Relaxed crystal structures

Mn2ZnAs2 (C2/m), relaxed in r2SCAN+rVV10:
{"group": "C2/m", "cell": {"a": 6.993, "b": 4.366, "c": 6.645, "beta": 103.68}, "sites": [["Mn", "4i", 0.3204, 0, 0.641], ["Zn", "2a", 0, 0, 0], ["As", "4i", 0.3078, 0, 0.2498]]}

MnZn2As2 (P-3m1), relaxed in r2SCAN+rVV10:
{"group": "P-3m1", "cell": {"a": 4.016, "c": 6.566}, "sites": [["Mn", "1a", 0, 0, 0], ["Zn", "2d", "1/3", "2/3", 0.3743], ["As", "2d", "1/3", "2/3", 0.7681]]}

MgMn2Bi2 (P-3m1), relaxed in r2SCAN+rVV10:
{"group": "P-3m1", "cell": {"a": 4.5, "c": 7.287}, "sites": [["Mg", "1a", 0, 0, 0], ["Mn", "2d", "1/3", "2/3", 0.3873], ["Bi", "2d", "1/3", "2/3", 0.7711]]}

Mg2MnAs2 (P-3m1), relaxed in r2SCAN+rVV10:
{"group": "P-3m1", "cell": {"a": 4.24, "c": 6.589}, "sites": [["Mn", "1a", 0, 0, 0], ["Mg", "2d", "1/3", "2/3", 0.3545], ["As", "2d", "1/3", "2/3", 0.7733]]}

MnCd2P2 (C2/m), relaxed in r2SCAN+rVV10:
{"group": "C2/m", "cell": {"a": 7.349, "b": 4.055, "c": 6.643, "beta": 92.09}, "sites": [["Mn", "2a", 0, 0, 0], ["Cd", "4i", 0.3347, 0, 0.3619], ["P", "4i", 0.346, 0, 0.7904]]}
